Relaxed crystal structures

HfNiBe (Pnma), relaxed in r2SCAN:
{"group": "Pnma", "cell": {"a": 6.216, "b": 3.84, "c": 6.615}, "sites": [["Hf", "4c", 0.007, 0.25, 0.1902], ["Be", "4c", 0.2014, 0.25, 0.6033], ["Ni", "4c", 0.8429, 0.25, 0.5652]]}

TiNiAl (P-62m), relaxed in r2SCAN:
{"group": "P-62m", "cell": {"a": 6.744, "c": 3.169}, "sites": [["Ti", "3g", 0.5995, 0, 0.5], ["Al", "3f", 0.262, 0, 0], ["Ni", "2c", "1/3", "2/3", 0], ["Ni", "1b", 0, 0, 0.5]]}

UNiSi (Pnma), relaxed in r2SCAN:
{"group": "Pnma", "cell": {"a": 7.044, "b": 4.194, "c": 6.862}, "sites": [["U", "4c", 0.0201, 0.25, 0.1971], ["Ni", "4c", 0.3139, 0.25, 0.9178], ["Si", "4c", 0.1894, 0.25, 0.5935]]}

UNiSi (Pnma), no spin, relaxed in r2SCAN:
{"group": "Pnma", "cell": {"a": 6.763, "b": 4.11, "c": 6.933}, "sites": [["U", "4c", 0.0174, 0.25, 0.1983], ["Ni", "4c", 0.3124, 0.25, 0.9171], ["Si", "4c", 0.1947, 0.25, 0.5908]]}

ScNiAl (P-62m), relaxed in r2SCAN:
{"group": "P-62m", "cell": {"a": 6.928, "c": 3.399}, "sites": [["Sc", "3g", 0.588, 0, 0.5], ["Al", "3f", 0.2509, 0, 0], ["Ni", "2c", "1/3", "2/3", 0], ["Ni", "1b", 0, 0, 0.5]]}
